Relaxed surfaces of Ni3SnCd2 (P6/mmm)

Miller indices refer to the conventional cell with roughly a = 5.2 Å, c = 4.4 Å. A slab's termination, or an adsorbate's site, needn't be the most stable one. Unless it was free, the lattice is the bulk crystal's, which may come from another functional.

A (0001) slab (4 Cd, 6 Ni and 2 Sn atoms), relaxed in RPBE with the first 6 atoms held:
12
Lattice="5.2149 0 0 -2.6075 4.5163 0 0 0 21.2717" pbc="T T F"
Cd 2.607 1.505 5.906
Cd 0 3.011 5.906
Sn 0 0 8.237
Ni 2.607 0 8.237
Ni -1.304 2.258 8.237
Ni 1.304 2.258 8.237
Cd 2.607 1.505 10.534
Cd 0 3.011 10.534
Ni 2.607 0 12.782
Ni -1.304 2.258 12.782
Ni 1.304 2.258 12.782
Sn 0 0 13.065

A (0001) slab with H added as an adsorbate (12 Cd, 1 H, 18 Ni and 6 Sn atoms), relaxed in RPBE with the first 18 atoms held:
37
Lattice="0 9.0326 0 -7.8224 4.5163 0 0 0 21.2717" pbc="T T F"
Cd -2.607 1.505 5.906
Cd -5.215 3.011 5.906
Cd 0 3.011 5.906
Cd -5.215 6.022 5.906
Cd 0 6.022 5.906
Cd -2.607 7.527 5.906
Sn 0 0 8.237
Ni -3.911 2.258 8.237
Ni -1.304 2.258 8.237
Ni -5.215 4.516 8.237
Sn -2.607 4.516 8.237
Ni 0 4.516 8.237
Ni -6.519 6.774 8.237
Ni -3.911 6.774 8.237
Ni -1.304 6.774 8.237
Sn -5.215 9.033 8.237
Ni -2.607 9.033 8.237
Ni -6.519 11.291 8.237
Cd -5.205 3.005 10.541
Cd -0.01 3.005 10.541
Cd -5.215 6.022 10.532
Cd 0 6.022 10.532
Cd -2.607 7.538 10.541
Cd -2.607 1.505 10.552
Ni -3.922 2.265 12.839
Ni -1.293 2.265 12.839
Ni -5.205 4.512 12.771
Ni -0.01 4.512 12.771
Ni -6.528 6.768 12.771
Ni -3.912 6.786 12.771
Ni -1.302 6.786 12.771
Ni -2.607 9.02 12.839
Ni -6.51 11.284 12.771
Sn -7.801 4.504 13.046
Sn -2.607 4.541 13.046
Sn -5.237 9.02 13.046
H -2.607 1.505 13.586
